Relaxed structures from a DFT study of a Si dangling bond (backed by two Si and one O) near the interface of SiO2 on Si0.75Ge0.25(001) strained to Si

They can include metastable forms and reference structures, such as a clean host or a free molecule. Learned potentials proposed many of the starting structures, and made any amorphous part.

A reaction's end (FGe20H5O69Si113), relaxed in r2SCAN:
208
Lattice="10.8886 0 0 0 10.8886 0 0.5327 0.1803 30.2467" pbc="T T T"
O 2.819 8.209 0.148
O 8.316 2.718 0.248
Si 4.429 4.09 0.604
Si 1.667 7.103 0.582
Si 3.942 9.331 0.609
Si 1.205 1.288 0.749
Si 7.252 1.565 0.77
Si 9.41 3.806 0.839
Si 7.447 7.39 0.764
Si 9.147 9.103 0.753
Si 2.82 5.399 1.811
Si 2.838 0.071 1.935
Si 5.574 8.216 1.939
Si 8.302 5.539 1.983
Si 0.103 8.2 1.961
Si 5.688 2.773 2.06
Si 8.294 10.852 2.099
Si 10.885 2.632 2.206
Si 4.194 6.774 3.241
Si 4.213 1.414 3.323
Si 1.5 4.079 3.307
Si 1.47 9.577 3.319
Si 6.989 4.16 3.41
Si 9.7 6.814 3.377
Si 6.847 9.557 3.408
Si 9.587 1.282 3.542
Si 2.866 8.185 4.634
Si 2.869 2.769 4.705
Ge 5.52 5.459 4.743
Si 8.294 8.195 4.709
Ge 5.503 0.03 4.787
Si 8.295 2.766 4.797
Ge 0.141 5.418 4.756
Ge 0.125 10.828 4.837
Ge 1.517 1.404 6.148
Ge 1.532 6.849 6.12
Ge 6.94 6.847 6.142
Si 4.149 9.504 6.133
Ge 6.916 1.417 6.184
Si 4.181 4.088 6.155
Si 9.662 4.067 6.18
Si 9.607 9.486 6.188
Si 8.299 5.437 7.519
Si 2.861 5.459 7.536
Si 5.539 8.201 7.524
Si 10.999 8.161 7.529
Si 2.841 10.878 7.527
Si 8.288 10.894 7.545
Si 11.012 2.732 7.558
Si 5.536 2.767 7.553
Si 4.177 1.386 8.872
Si 9.634 1.376 8.916
Si 1.509 4.079 8.892
Si 6.944 4.09 8.899
Si 4.201 6.837 8.907
Si 9.647 6.798 8.88
Si 1.473 9.521 8.886
Si 6.911 9.541 8.893
Si 8.29 8.169 10.219
Si 2.875 2.746 10.27
Si 8.294 2.752 10.292
Ge 5.568 5.445 10.29
Ge 10.997 5.409 10.271
Si 2.846 8.207 10.273
Ge 5.52 10.916 10.269
Ge 10.99 10.866 10.296
Si 9.591 9.478 11.646
Ge 1.527 1.378 11.681
Ge 6.887 1.421 11.703
Si 4.214 4.073 11.694
Si 9.65 4.069 11.705
Ge 1.509 6.798 11.673
Ge 6.972 6.837 11.697
Si 4.161 9.572 11.683
Si 10.933 8.108 13.008
Si 5.551 8.241 12.998
Si 8.219 10.829 12.988
Si 11.033 2.723 13.051
Si 2.906 5.437 13.069
Si 8.33 5.436 13.098
Si 2.853 10.91 13.135
Si 5.532 2.787 13.163
Si 9.601 1.292 14.255
Si 1.415 9.435 14.317
Si 1.55 4.062 14.41
Si 4.263 6.891 14.373
Si 6.875 9.532 14.431
Si 6.972 4.139 14.506
Si 9.644 6.804 14.5
Si 4.18 1.424 14.562
Si 10.893 10.755 15.59
Si 8.369 2.655 15.707
Si 2.801 8.164 15.703
Ge 11.086 5.415 15.82
Ge 5.765 5.744 15.844
Si 8.269 8.223 15.805
Si 3.02 2.978 15.946
Ge 5.575 10.922 15.907
O 1.07 0.893 16.3
Si 10.074 3.62 16.986
Si 4.203 4.606 17.084
Si 1.81 6.58 17.124
Si 3.954 9.616 17.099
Si 9.415 9.76 17.1
Si 7.293 1.165 17.157
Si 0.807 2.008 17.447
O 2.314 2.628 17.447
Ge 6.938 7.182 17.5
O 3.023 5.611 17.652
O 8.365 10.909 17.654
H 3.025 10.54 17.806
H 9.648 3.988 18.348
O 5.011 3.981 18.351
O 1.103 7.224 18.441
O 9.989 8.973 18.423
O 6.794 2.011 18.461
Si 5.344 8.57 18.611
O 11.203 1.21 18.767
Si 6.314 3.413 19.112
O 7.545 4.478 19.14
O 9.59 6.423 19.191
Si 10.63 7.68 19.174
Si 8.009 6.029 19.38
O 5.947 9.86 19.454
O 4.764 7.538 19.759
Si 10.924 1.244 20.356
O 5.842 3.134 20.616
O 9.335 1.188 20.721
O 11.039 8.144 20.668
O 0.676 2.614 20.891
O 4.655 0.804 21
O 7.746 6.321 20.969
Si 5.646 10.421 20.95
O 0.705 10.785 20.976
O 3.259 2.977 21.259
Si 4.569 7.682 21.367
Si 4.719 2.353 21.471
O 1.594 4.983 21.621
Si 10.936 9.447 21.621
O 7.042 10.907 21.577
O 3.042 7.283 21.716
Si 8.598 0.267 21.848
Si 1.779 3.363 21.795
O 4.936 9.212 21.774
O 9.356 9.726 21.876
O 5.524 6.685 22.195
Si 7.017 6.113 22.408
Si 2.338 6.085 22.543
O 6.983 4.558 22.88
O 5.227 2.515 23.002
O 0.792 9.171 23.019
O 8.744 0.986 23.28
O 1.5 2.853 23.3
O 3.484 5.257 23.332
O 7.713 6.973 23.592
O 1.354 6.699 23.66
Si 6.206 3.499 23.843
H 1.928 3.28 24.049
Si 0.674 8.064 24.188
O 10.029 7.738 24.484
Si 8.109 1.22 24.739
O 7.216 2.57 24.697
O 5.321 4.349 24.9
Si 3.917 5.136 24.875
Si 8.591 7.212 24.929
O 7.218 10.805 25.16
O 2.713 4.27 25.54
O 4.075 6.594 25.54
O 1.367 8.612 25.522
O 8.723 5.799 25.729
O 9.349 1.447 25.753
O 7.971 8.355 25.903
O 5.457 8.848 25.958
H 2.833 10.598 26.09
Si 6.912 9.556 26.157
O 0.792 2.687 26.411
Si 4.566 7.67 26.648
Si 2.156 9.433 26.669
Si 10.183 2.241 26.881
Si 2.071 3.573 26.853
O 9.379 3.614 27.221
Si 9.002 5.197 27.208
O 3.266 8.399 27.288
O 3.216 2.63 27.48
O 5.372 4.157 27.636
O 6.976 10.164 27.665
O 5.43 6.839 27.751
O 1.105 9.953 27.791
O 5.438 1.437 27.917
O 1.671 4.75 27.877
O 10.243 6.041 27.854
O 10.364 1.192 28.113
O 7.657 5.4 28.077
Si 4.643 2.816 28.206
Si 6.067 5.459 28.326
Si 6.186 0.23 28.707
Si 0.598 5.547 28.779
Si 11.032 10.767 28.803
O 9.92 9.757 29.421
O 1.391 6.765 29.488
O 5.111 10.205 29.511
H 7.707 7.338 29.574
O 7.229 0.933 29.714
O 4.524 3.073 29.804
F 2.104 2.572 29.896
O 10.855 4.54 29.861
O 5.783 5.372 29.928
O 0.985 0.329 30.114

A reaction's end (FGe20H6O69Si113, net moment 1 μB), relaxed in HSE06:
209
Lattice="10.8886 0 0 0 10.8886 0 0.5327 0.1803 30.2467" pbc="T T T"
O 2.829 8.158 0.175
O 8.286 2.693 0.289
Si 1.672 7.062 0.619
Si 4.456 4.121 0.678
Si 3.956 9.265 0.654
Si 7.25 1.527 0.809
Si 9.385 3.797 0.823
Si 7.544 7.415 0.795
Si 9.268 9.171 0.83
Si 0.928 0.753 1.1
Si 2.858 5.414 1.88
Si 8.325 5.524 2.026
Si 0.155 8.175 2.035
Si 5.631 8.195 1.959
Si 2.868 10.831 2.05
Si 0.053 2.637 2.132
Si 5.691 2.737 2.088
Si 8.33 10.865 2.161
Si 1.523 4.055 3.318
Si 4.236 6.781 3.289
Si 4.216 1.386 3.358
Si 6.993 4.147 3.435
Si 9.722 6.79 3.42
Si 1.516 9.493 3.433
Si 6.875 9.549 3.435
Si 9.631 1.343 3.543
Si 2.874 2.746 4.731
Si 2.907 8.131 4.731
Si 8.313 8.18 4.734
Si 8.308 2.765 4.825
Ge 0.167 5.386 4.783
Ge 5.535 5.44 4.777
Ge 0.131 10.831 4.838
Ge 5.522 10.9 4.817
Ge 1.526 1.381 6.174
Ge 6.936 1.401 6.207
Si 4.191 4.065 6.177
Si 9.675 4.057 6.209
Ge 1.553 6.798 6.175
Ge 6.959 6.831 6.167
Si 4.178 9.489 6.18
Si 9.624 9.482 6.199
Si 8.318 5.427 7.542
Si 11.014 8.15 7.538
Si 0.133 2.714 7.577
Si 5.55 2.75 7.569
Si 2.88 5.419 7.579
Si 5.563 8.184 7.555
Si 2.856 10.863 7.552
Si 8.305 10.876 7.563
Si 4.189 1.375 8.887
Si 9.644 1.362 8.931
Si 1.518 4.05 8.918
Si 6.958 4.076 8.909
Si 4.214 6.82 8.926
Si 9.66 6.794 8.892
Si 1.486 9.503 8.897
Si 6.931 9.527 8.912
Si 8.305 8.156 10.232
Si 2.887 2.725 10.287
Si 8.303 2.738 10.299
Ge 5.582 5.429 10.3
Ge 11.008 5.399 10.278
Si 2.855 8.191 10.282
Ge 11.002 10.849 10.302
Ge 5.532 10.903 10.278
Ge 1.537 1.358 11.689
Ge 6.894 1.411 11.712
Si 4.223 4.06 11.698
Si 9.656 4.059 11.706
Ge 1.518 6.785 11.682
Ge 6.982 6.825 11.703
Si 9.601 9.466 11.652
Si 4.166 9.561 11.685
Si 11.038 2.713 13.043
Si 10.937 8.1 13.011
Si 5.554 8.23 12.993
Si 8.228 10.814 12.987
Si 2.916 5.422 13.068
Si 8.336 5.423 13.097
Si 2.862 10.893 13.139
Si 5.535 2.777 13.165
Si 9.609 1.285 14.243
Si 1.42 9.426 14.316
Si 1.553 4.048 14.398
Si 4.266 6.881 14.365
Si 6.875 9.521 14.419
Si 6.974 4.13 14.498
Si 9.642 6.797 14.492
Si 4.181 1.414 14.557
Si 10.892 10.748 15.578
Si 8.372 2.644 15.684
Si 2.805 8.15 15.693
Ge 11.09 5.408 15.796
Ge 5.767 5.738 15.833
Si 8.257 8.21 15.791
Si 3.014 2.965 15.936
Ge 5.578 10.911 15.894
O 1.06 0.874 16.309
Si 10.071 3.618 16.955
Si 7.298 1.158 17.135
Si 4.2 4.595 17.066
Si 1.812 6.565 17.108
Si 3.953 9.609 17.08
Si 9.405 9.748 17.071
Si 0.799 2.01 17.433
O 2.306 2.62 17.431
Ge 6.927 7.178 17.492
O 3.022 5.597 17.633
O 8.365 10.9 17.627
H 3.027 10.536 17.782
O 5.018 3.972 18.326
H 9.636 3.995 18.311
O 6.804 2.016 18.43
O 1.093 7.206 18.417
O 9.987 8.954 18.382
Si 5.326 8.568 18.602
O 11.179 1.245 18.762
Si 6.317 3.408 19.089
O 7.542 4.477 19.133
Si 10.624 7.671 19.144
O 9.582 6.419 19.179
Si 8.004 6.027 19.365
O 5.913 9.863 19.443
O 4.741 7.545 19.75
Si 10.904 1.258 20.348
O 5.836 3.119 20.587
O 11.035 8.154 20.629
O 9.319 1.198 20.722
O 0.655 2.619 20.9
O 7.734 6.334 20.947
Si 5.622 10.421 20.939
O 0.688 10.794 20.944
O 4.641 0.807 21.005
O 3.246 2.981 21.215
Si 4.705 2.362 21.445
Si 4.55 7.688 21.355
O 7.027 10.891 21.549
O 1.591 4.973 21.623
Si 10.923 9.454 21.579
O 3.031 7.276 21.709
Si 8.579 0.257 21.825
Si 1.778 3.357 21.783
O 4.907 9.219 21.763
O 9.345 9.723 21.832
O 5.519 6.707 22.183
Si 7.014 6.145 22.389
Si 2.318 6.088 22.538
O 6.971 4.595 22.869
O 5.194 2.564 22.974
O 0.777 9.181 22.974
O 8.706 0.948 23.268
O 1.533 2.83 23.285
O 3.46 5.282 23.351
O 1.306 6.704 23.623
O 7.719 7.02 23.555
Si 6.187 3.53 23.814
H 1.97 3.246 24.031
Si 0.664 8.086 24.15
O 10.023 7.796 24.49
O 7.188 2.583 24.645
Si 8.07 1.232 24.713
O 5.32 4.369 24.893
Si 3.911 5.143 24.883
Si 8.578 7.269 24.902
O 7.163 10.846 25.18
O 1.412 8.631 25.45
O 2.741 4.243 25.555
O 4.062 6.59 25.565
O 9.314 1.5 25.702
O 8.687 5.857 25.697
O 7.952 8.412 25.874
O 5.442 8.836 25.991
H 2.895 10.597 26.035
Si 6.877 9.585 26.164
O 0.771 2.701 26.366
Si 2.169 9.457 26.607
Si 4.539 7.666 26.674
Si 10.15 2.29 26.824
Si 2.015 3.607 26.848
O 9.378 3.683 27.153
Si 8.984 5.259 27.17
O 3.236 8.412 27.281
O 3.117 2.685 27.592
O 5.354 4.127 27.689
O 1.075 10.011 27.662
O 6.922 10.197 27.672
O 1.552 4.811 27.797
O 10.201 6.142 27.806
O 5.371 6.816 27.791
O 10.305 1.23 28.043
O 5.349 1.44 28.038
O 7.628 5.422 28.034
Si 4.573 2.829 28.255
Si 6.055 5.451 28.339
Si 11.15 10.911 28.725
Si 6.147 0.218 28.761
Si 0.515 5.587 28.76
O 1.362 6.719 29.548
H 7.792 7.331 29.613
O 10.168 9.934 29.567
O 5.101 10.172 29.565
O 1.339 0.717 29.725
O 7.204 0.908 29.756
O 10.614 4.615 29.761
O 4.339 3.15 29.859
O 5.825 5.328 29.946
H 2.896 3.33 30.055
F 2.002 3.638 30.22

A reaction's end (FGe20H6O69Si113, net moment 1 μB), relaxed in HSE06:
209
Lattice="10.8886 0 0 0 10.8886 0 0.5327 0.1803 30.2467" pbc="T T T"
O 2.814 8.233 0.149
O 8.327 2.713 0.279
Si 4.474 4.066 0.594
H 1.771 4.434 0.558
Si 1.654 7.14 0.563
Si 3.949 9.335 0.62
Si 1.199 1.236 0.75
Si 7.261 1.558 0.778
Si 9.417 3.811 0.849
Si 7.452 7.371 0.79
Si 9.143 9.089 0.759
Si 2.626 5.199 1.577
Si 5.572 8.204 1.939
Si 2.834 0.051 1.955
Si 8.305 5.527 2.011
Si 0.098 8.202 1.974
Si 5.703 2.757 2.074
Si 8.29 10.835 2.1
Si 10.907 2.627 2.198
Si 4.21 1.41 3.326
Si 1.499 4.055 3.344
Si 4.208 6.805 3.275
Si 1.466 9.568 3.333
Si 6.99 4.15 3.423
Si 9.705 6.808 3.387
Si 6.845 9.546 3.409
Si 9.589 1.278 3.52
Si 2.858 8.185 4.649
Si 2.877 2.758 4.723
Ge 5.511 5.446 4.746
Si 8.293 8.188 4.707
Si 8.302 2.756 4.792
Ge 0.144 5.412 4.768
Ge 0.116 10.829 4.834
Ge 5.498 10.909 4.785
Ge 1.533 6.843 6.131
Ge 6.939 6.842 6.144
Si 4.147 9.503 6.142
Ge 1.514 1.395 6.154
Ge 6.918 1.408 6.179
Si 4.181 4.08 6.167
Si 9.661 4.058 6.182
Si 9.603 9.481 6.186
Si 8.298 5.427 7.518
Si 2.861 5.451 7.543
Si 5.534 8.194 7.523
Si 10.995 8.158 7.526
Si 2.839 10.873 7.534
Si 8.285 10.885 7.542
Si 11.009 2.726 7.559
Si 5.54 2.759 7.551
Si 4.176 1.384 8.869
Si 9.629 1.37 8.911
Si 1.506 4.072 8.891
Si 6.945 4.082 8.895
Si 4.197 6.833 8.907
Si 9.643 6.794 8.873
Si 1.47 9.513 8.882
Si 6.909 9.535 8.888
Si 8.287 8.162 10.21
Si 2.874 2.742 10.264
Si 8.291 2.745 10.286
Ge 5.566 5.439 10.282
Ge 10.994 5.407 10.265
Si 2.841 8.201 10.268
Ge 5.518 10.911 10.263
Ge 10.986 10.859 10.287
Si 9.587 9.471 11.636
Ge 1.525 1.371 11.67
Ge 6.884 1.415 11.7
Si 4.211 4.068 11.684
Si 9.645 4.064 11.694
Ge 1.506 6.793 11.67
Ge 6.968 6.832 11.688
Si 4.154 9.568 11.673
Si 11.027 2.719 13.033
Si 10.927 8.108 13.001
Si 5.542 8.236 12.983
Si 8.219 10.818 12.978
Si 2.906 5.431 13.058
Si 8.325 5.429 13.084
Si 2.85 10.903 13.125
Si 5.524 2.783 13.153
Si 9.602 1.288 14.237
Si 1.412 9.434 14.309
Si 1.544 4.054 14.388
Si 4.258 6.887 14.36
Si 6.866 9.523 14.413
Si 4.171 1.418 14.548
Si 6.965 4.135 14.488
Si 9.633 6.801 14.482
Si 10.883 10.751 15.577
Si 8.363 2.649 15.677
Si 2.799 8.159 15.69
Ge 11.082 5.411 15.788
Ge 5.761 5.743 15.829
Si 8.248 8.209 15.787
Si 3.005 2.971 15.927
Ge 5.569 10.914 15.887
O 1.048 0.868 16.324
Si 10.064 3.619 16.949
Si 7.289 1.162 17.13
Si 4.192 4.599 17.059
Si 1.803 6.571 17.103
Si 3.955 9.609 17.086
Si 9.396 9.747 17.068
Si 0.793 2.011 17.44
O 2.298 2.626 17.421
Ge 6.927 7.174 17.495
O 3.014 5.603 17.625
O 8.359 10.905 17.619
H 3.024 10.535 17.785
O 5.009 3.974 18.319
H 9.624 4.003 18.3
O 6.792 2.015 18.427
O 1.085 7.211 18.413
O 9.978 8.956 18.38
Si 5.336 8.57 18.61
O 11.19 1.263 18.784
Si 6.304 3.407 19.088
O 7.534 4.471 19.126
Si 10.62 7.677 19.148
O 9.579 6.423 19.185
Si 8.004 6.017 19.375
O 5.937 9.858 19.45
O 4.758 7.544 19.759
Si 10.918 1.265 20.371
O 5.821 3.126 20.586
O 11.037 8.163 20.63
O 9.332 1.205 20.743
O 0.67 2.623 20.929
Si 5.643 10.42 20.945
O 4.65 0.799 20.993
O 7.746 6.295 20.963
O 0.697 10.796 20.963
O 3.252 2.971 21.274
Si 4.573 7.685 21.366
Si 4.714 2.347 21.46
Si 10.931 9.454 21.596
O 7.041 10.906 21.564
O 1.597 4.983 21.657
O 3.053 7.277 21.718
Si 8.594 0.264 21.847
Si 1.781 3.365 21.824
O 4.936 9.215 21.771
O 9.352 9.725 21.847
O 5.541 6.7 22.19
Si 7.023 6.11 22.406
Si 2.347 6.094 22.561
O 6.966 4.562 22.892
O 5.241 2.504 22.982
O 0.78 9.172 22.993
O 8.74 0.95 23.292
O 1.513 2.85 23.327
O 3.493 5.27 23.348
O 7.739 6.967 23.577
O 1.374 6.727 23.674
Si 6.201 3.485 23.84
H 1.923 3.29 24.075
Si 0.679 8.089 24.183
O 10.041 7.747 24.491
Si 8.115 1.214 24.749
O 7.22 2.56 24.682
O 5.297 4.302 24.904
Si 3.917 5.128 24.888
Si 8.604 7.211 24.921
O 7.225 10.809 25.195
O 1.366 8.673 25.504
O 2.69 4.299 25.554
O 4.112 6.579 25.551
O 9.361 1.458 25.75
O 8.737 5.798 25.714
O 7.972 8.351 25.889
O 5.465 8.843 25.986
H 2.848 10.618 26.143
Si 6.92 9.549 26.174
O 0.805 2.689 26.451
Si 4.573 7.66 26.662
Si 2.158 9.442 26.682
Si 10.191 2.237 26.89
Si 2.081 3.587 26.876
O 9.384 3.612 27.218
Si 9.021 5.197 27.191
O 3.257 8.382 27.273
O 3.256 2.66 27.462
O 5.426 4.145 27.637
O 6.984 10.146 27.686
O 10.269 6.04 27.814
O 5.425 6.828 27.773
O 1.109 9.943 27.817
O 5.452 1.42 27.902
O 1.685 4.748 27.917
O 10.361 1.169 28.111
O 7.681 5.425 28.062
Si 4.68 2.811 28.194
Si 6.095 5.456 28.327
Si 6.198 0.23 28.714
Si 0.597 5.568 28.781
Si 11.011 10.742 28.816
O 9.896 9.725 29.42
O 1.357 6.818 29.474
O 5.127 10.222 29.538
H 7.719 7.308 29.604
O 7.234 0.949 29.714
F 2.151 2.409 29.825
O 4.579 3.05 29.793
O 10.803 4.583 29.852
O 5.828 5.352 29.93
O 0.913 0.284 30.168

A reaction's end (FGe20H5O69Si113), relaxed in HSE06:
208
Lattice="10.8886 0 0 0 10.8886 0 0.5327 0.1803 30.2467" pbc="T T T"
O 2.828 8.2 0.174
O 8.316 2.718 0.276
Si 4.44 4.101 0.615
Si 1.677 7.095 0.603
Si 3.948 9.324 0.631
Si 1.202 1.267 0.762
Si 7.253 1.563 0.785
Si 7.458 7.385 0.792
Si 9.156 9.101 0.769
Si 9.412 3.802 0.862
Si 2.835 5.401 1.831
Si 2.833 0.056 1.953
Si 8.306 5.534 2.007
Si 0.108 8.194 1.973
Si 5.581 8.21 1.956
Si 5.688 2.77 2.068
Si 8.296 10.848 2.11
Si 10.892 2.625 2.217
Si 4.211 1.411 3.328
Si 1.508 4.074 3.313
Si 4.201 6.774 3.257
Si 1.472 9.565 3.334
Si 6.99 4.153 3.421
Si 9.705 6.812 3.389
Si 6.853 9.554 3.417
Si 9.591 1.278 3.551
Si 2.87 8.179 4.644
Si 2.873 2.765 4.712
Si 8.299 8.193 4.715
Ge 5.503 0.028 4.79
Si 8.298 2.762 4.802
Ge 0.147 5.411 4.761
Ge 5.523 5.454 4.753
Ge 0.126 10.822 4.845
Ge 1.536 6.843 6.127
Ge 6.944 6.844 6.148
Si 4.151 9.501 6.137
Ge 1.519 1.4 6.153
Ge 6.917 1.413 6.188
Si 4.182 4.083 6.161
Si 9.665 4.064 6.183
Si 9.607 9.481 6.194
Si 8.303 5.433 7.52
Si 2.864 5.454 7.54
Si 5.54 8.199 7.526
Si 11 8.157 7.529
Si 2.843 10.873 7.529
Si 8.289 10.889 7.547
Si 11.012 2.729 7.559
Si 5.537 2.764 7.554
Si 4.178 1.384 8.869
Si 9.632 1.375 8.913
Si 1.51 4.075 8.89
Si 6.947 4.087 8.895
Si 4.2 6.836 8.906
Si 9.647 6.795 8.877
Si 1.474 9.517 8.882
Si 6.912 9.538 8.891
Si 8.291 8.165 10.212
Si 2.876 2.743 10.264
Si 8.294 2.749 10.287
Ge 5.569 5.443 10.283
Ge 10.998 5.408 10.267
Si 2.845 8.204 10.268
Ge 5.521 10.915 10.265
Ge 10.99 10.862 10.288
Si 9.59 9.475 11.637
Ge 1.528 1.374 11.671
Ge 6.886 1.42 11.701
Si 4.214 4.07 11.683
Si 9.648 4.067 11.695
Ge 1.509 6.797 11.67
Ge 6.971 6.836 11.69
Si 4.157 9.572 11.674
Si 11.03 2.722 13.034
Si 10.93 8.112 13.001
Si 5.546 8.24 12.985
Si 8.221 10.822 12.979
Si 2.909 5.433 13.058
Si 8.327 5.433 13.085
Si 2.852 10.906 13.126
Si 5.526 2.787 13.153
Si 9.604 1.291 14.237
Si 1.414 9.438 14.31
Si 1.547 4.058 14.389
Si 4.261 6.89 14.36
Si 6.869 9.528 14.414
Si 4.173 1.422 14.55
Si 6.967 4.138 14.489
Si 9.636 6.806 14.483
Si 10.886 10.755 15.577
Si 8.365 2.652 15.677
Si 2.802 8.161 15.69
Ge 11.084 5.415 15.789
Ge 5.763 5.746 15.829
Si 8.252 8.215 15.788
Si 3.007 2.975 15.928
Ge 5.571 10.918 15.889
O 1.051 0.876 16.319
Si 10.065 3.623 16.949
Si 7.291 1.167 17.131
Si 4.195 4.603 17.062
Si 1.805 6.574 17.103
Si 3.956 9.611 17.087
Si 9.399 9.754 17.069
Si 0.794 2.017 17.438
O 2.3 2.631 17.424
Ge 6.93 7.178 17.496
O 3.016 5.606 17.627
O 8.36 10.909 17.621
H 3.024 10.536 17.785
O 5.012 3.981 18.322
H 9.624 4.008 18.301
O 6.795 2.022 18.427
O 1.087 7.214 18.412
O 9.98 8.96 18.381
Si 5.338 8.572 18.611
O 11.187 1.26 18.777
Si 6.308 3.413 19.09
O 7.537 4.478 19.134
Si 10.622 7.682 19.148
O 9.582 6.428 19.188
Si 8.006 6.024 19.379
O 5.934 9.864 19.45
O 4.765 7.546 19.763
Si 10.916 1.27 20.364
O 5.823 3.126 20.587
O 11.041 8.169 20.63
O 9.33 1.212 20.739
O 0.668 2.631 20.915
Si 5.641 10.426 20.945
O 4.646 0.803 20.996
O 7.75 6.308 20.968
O 0.695 10.803 20.962
O 3.251 2.978 21.263
Si 4.577 7.689 21.37
Si 4.711 2.353 21.458
O 1.597 4.988 21.647
Si 10.929 9.461 21.592
O 7.039 10.913 21.561
O 3.056 7.28 21.72
Si 8.592 0.269 21.843
Si 1.779 3.37 21.812
O 4.936 9.22 21.773
O 9.35 9.73 21.84
O 5.545 6.708 22.2
Si 7.028 6.116 22.411
Si 2.344 6.097 22.556
O 6.969 4.565 22.885
O 5.229 2.517 22.982
O 0.776 9.18 22.991
O 8.736 0.953 23.289
O 1.51 2.853 23.313
O 3.485 5.272 23.35
O 7.744 6.962 23.592
O 1.36 6.728 23.66
Si 6.199 3.494 23.835
H 1.928 3.285 24.063
Si 0.677 8.094 24.176
O 10.04 7.763 24.501
Si 8.106 1.217 24.742
O 7.213 2.564 24.676
O 5.306 4.321 24.901
Si 3.917 5.13 24.888
Si 8.606 7.222 24.934
O 7.213 10.815 25.187
O 1.382 8.669 25.491
O 2.704 4.279 25.552
O 4.098 6.581 25.555
O 9.347 1.465 25.747
O 8.751 5.819 25.744
O 7.967 8.364 25.895
O 5.458 8.844 25.979
H 2.853 10.621 26.133
Si 6.909 9.559 26.172
O 0.797 2.682 26.427
Si 4.566 7.665 26.661
Si 2.16 9.447 26.671
Si 10.184 2.241 26.881
Si 2.071 3.574 26.865
O 9.388 3.62 27.223
Si 9.013 5.202 27.217
O 3.255 8.39 27.276
O 3.227 2.646 27.489
O 5.391 4.153 27.65
O 6.965 10.164 27.68
O 5.422 6.835 27.769
O 1.098 9.945 27.793
O 5.43 1.437 27.949
O 1.662 4.74 27.893
O 10.247 6.037 27.882
O 10.358 1.177 28.102
O 7.661 5.41 28.073
Si 4.648 2.824 28.222
Si 6.075 5.461 28.335
Si 6.185 0.23 28.729
Si 0.601 5.538 28.802
Si 11.026 10.759 28.803
O 9.923 9.75 29.436
O 1.405 6.744 29.515
O 5.12 10.206 29.543
H 7.725 7.323 29.604
O 7.231 0.934 29.73
O 4.525 3.095 29.814
F 2.129 2.545 29.922
O 10.856 4.539 29.888
O 5.8 5.374 29.938
O 0.975 0.329 30.113
